Relaxed structures: Ca2RhPt3

One point defect at a time was put into Ca2RhPt3: Rh vacancy; Pt vacancy; O interstitial. The perfect cell has 24 atoms. Its lattice was held, and the atoms relaxed.

Ca2RhPt3 (R-3m), relaxed in r2SCAN+D3(BJ)-ATM:
{"group": "R-3m", "cell": {"a": 5.372, "c": 13.091}, "sites": [["Ca", "6c", 0, 0, 0.3743], ["Pt", "9d", 0, 0.5, 0.5], ["Rh", "3a", 0, 0, 0]]}

A neutral Rh vacancy in Ca2RhPt3 (R-3m), 24-atom cell, relaxed in r2SCAN:
{"group": "R-3m", "cell": {"a": 10.775, "c": 13.132}, "sites": [["Ca", "6c", 0, 0, 0.377], ["Ca", "18h", 0.0014, 0.5007, 0.6256], ["Pt", "18g", 0, 0.2517, 0.5], ["Pt", "18h", 0.0819, 0.1638, 0.1703], ["Rh", "9e", 0, 0.5, 0]]}

A neutral Rh vacancy in Ca2RhPt3 (R-3m), 24-atom cell, relaxed in PBEsol:
{"group": "R-3m", "cell": {"a": 10.707, "c": 13.048}, "sites": [["Ca", "6c", 0, 0, 0.377], ["Ca", "18h", 0.0014, 0.5007, 0.6257], ["Pt", "18g", 0, 0.2518, 0.5], ["Pt", "18h", 0.0819, 0.1638, 0.1705], ["Rh", "9e", 0, 0.5, 0]]}

A neutral Rh vacancy in Ca2RhPt3 (R-3m), 24-atom cell, relaxed in r2SCAN+D3(BJ)-ATM:
{"group": "R-3m", "cell": {"a": 10.744, "c": 13.091}, "sites": [["Ca", "6c", 0, 0, 0.3768], ["Ca", "18h", 0.0016, 0.5008, 0.6256], ["Pt", "18g", 0, 0.2516, 0.5], ["Pt", "18h", 0.0819, 0.1638, 0.1697], ["Rh", "9e", 0, 0.5, 0]]}

A neutral Pt vacancy in Ca2RhPt3 (R-3m), 24-atom cell, relaxed in r2SCAN:
{"group": "C2/m", "cell": {"a": 10.74, "b": 10.775, "c": 7.606, "beta": 90.26}, "sites": [["Ca", "4i", 0.1224, 0, 0.3721], ["Ca", "4i", 0.1229, 0.5, 0.3759], ["Ca", "8j", 0.1251, 0.2486, 0.1245], ["Pt", "2b", 0, 0.5, 0], ["Pt", "4f", 0.25, 0.25, 0.5], ["Pt", "8j", 0.1259, 0.374, 0.7513], ["Pt", "8j", 0.1279, 0.1223, 0.7501], ["Rh", "4h", 0, 0.2479, 0.5], ["Rh", "4i", 0.2475, 0.5, 0.007]]}

A neutral Pt vacancy in Ca2RhPt3 (R-3m), 24-atom cell, relaxed in PBEsol:
{"group": "C2/m", "cell": {"a": 10.672, "b": 10.707, "c": 7.559, "beta": 90.27}, "sites": [["Ca", "4i", 0.1224, 0, 0.372], ["Ca", "4i", 0.1228, 0.5, 0.3759], ["Ca", "8j", 0.1252, 0.2486, 0.1246], ["Pt", "2b", 0, 0.5, 0], ["Pt", "4f", 0.25, 0.25, 0.5], ["Pt", "8j", 0.1258, 0.374, 0.7514], ["Pt", "8j", 0.1284, 0.1224, 0.7497], ["Rh", "4h", 0, 0.248, 0.5], ["Rh", "4i", 0.2476, 0.5, 0.0069]]}

A neutral Pt vacancy in Ca2RhPt3 (R-3m), 24-atom cell, relaxed in r2SCAN+D3(BJ)-ATM:
{"group": "C2/m", "cell": {"a": 10.707, "b": 10.744, "c": 7.584, "beta": 90.28}, "sites": [["Ca", "4i", 0.1224, 0, 0.3719], ["Ca", "4i", 0.123, 0.5, 0.3758], ["Ca", "8j", 0.1251, 0.2484, 0.1244], ["Pt", "2b", 0, 0.5, 0], ["Pt", "4f", 0.25, 0.25, 0.5], ["Pt", "8j", 0.1258, 0.3741, 0.7512], ["Pt", "8j", 0.1275, 0.1224, 0.7505], ["Rh", "4h", 0, 0.248, 0.5], ["Rh", "4i", 0.248, 0.5, 0.0066]]}

A neutral O interstitial in Ca2RhPt3 (R-3m), 24-atom cell, relaxed in r2SCAN:
25
Lattice="5.3873 3.1103 -4.3773 0 6.2207 4.3773 5.3873 -3.1103 4.3773" pbc="T T T"
Pt 6.666 3.865 -2.226
Ca 8.038 1.504 -0.601
Ca 2.626 1.594 -0.634
Ca 5.382 6.218 -0.607
Rh 7.991 4.546 -0.049
Ca 5.305 3.076 0.466
Pt 2.64 3.12 1.98
Pt 4.008 5.487 2.046
Pt 3.987 0.756 2.076
Pt 6.685 0.773 2.081
Pt 9.385 0.757 2.107
Pt 8.059 3.073 2.093
Pt 6.705 5.424 2.147
Pt 5.357 7.769 2.124
Pt 9.409 5.398 2.216
Ca 5.531 3.173 3.777
O 3.445 3.139 4.024
Rh 8.026 1.534 4.248
Rh 5.352 6.221 4.292
Ca 5.348 -0.002 4.829
Ca 8.116 4.658 4.852
Ca 2.636 4.85 4.914
Pt 6.713 2.361 6.478
Pt 5.358 4.67 6.518
Rh 5.381 3.124 8.696

A neutral O interstitial in Ca2RhPt3 (R-3m), 24-atom cell, relaxed in PBEsol:
25
Lattice="5.3537 3.091 -4.3494 0 6.182 4.3494 5.3537 -3.091 4.3494" pbc="T T T"
Pt 6.622 3.843 -2.221
Ca 7.986 1.502 -0.596
Ca 2.611 1.581 -0.627
Ca 5.339 6.178 -0.604
Rh 7.94 4.525 -0.053
Ca 5.279 3.059 0.463
Pt 2.625 3.099 1.992
Pt 3.982 5.449 2.043
Pt 3.963 0.751 2.066
Pt 6.645 0.765 2.072
Pt 9.326 0.752 2.095
Pt 8.01 3.054 2.082
Pt 6.663 5.394 2.131
Pt 5.321 7.721 2.11
Pt 9.348 5.371 2.182
Ca 5.513 3.145 3.75
O 3.439 3.128 3.991
Rh 7.983 1.516 4.232
Rh 5.318 6.181 4.266
Ca 5.313 -0.002 4.797
Ca 8.064 4.633 4.819
Ca 2.609 4.816 4.885
Pt 6.669 2.345 6.437
Pt 5.323 4.64 6.471
Rh 5.336 3.102 8.634

A neutral O interstitial in Ca2RhPt3 (R-3m), 24-atom cell, relaxed in r2SCAN+D3(BJ)-ATM:
25
Lattice="5.3721 3.1016 -4.3637 0 6.2031 4.3637 5.3721 -3.1016 4.3637" pbc="T T T"
Pt 6.646 3.855 -2.221
Ca 8.015 1.499 -0.601
Ca 2.618 1.59 -0.632
Ca 5.365 6.201 -0.606
Rh 7.967 4.532 -0.052
Ca 5.29 3.067 0.465
Pt 2.632 3.11 1.98
Pt 3.997 5.468 2.042
Pt 3.976 0.756 2.071
Pt 6.666 0.77 2.075
Pt 9.358 0.754 2.1
Pt 8.036 3.064 2.086
Pt 6.687 5.41 2.138
Pt 5.341 7.747 2.117
Pt 9.382 5.384 2.204
Ca 5.522 3.163 3.762
O 3.443 3.131 4.023
Rh 8.005 1.531 4.238
Rh 5.337 6.203 4.279
Ca 5.333 -0.001 4.814
Ca 8.093 4.645 4.836
Ca 2.624 4.84 4.898
Pt 6.694 2.354 6.458
Pt 5.342 4.657 6.497
Rh 5.363 3.115 8.668
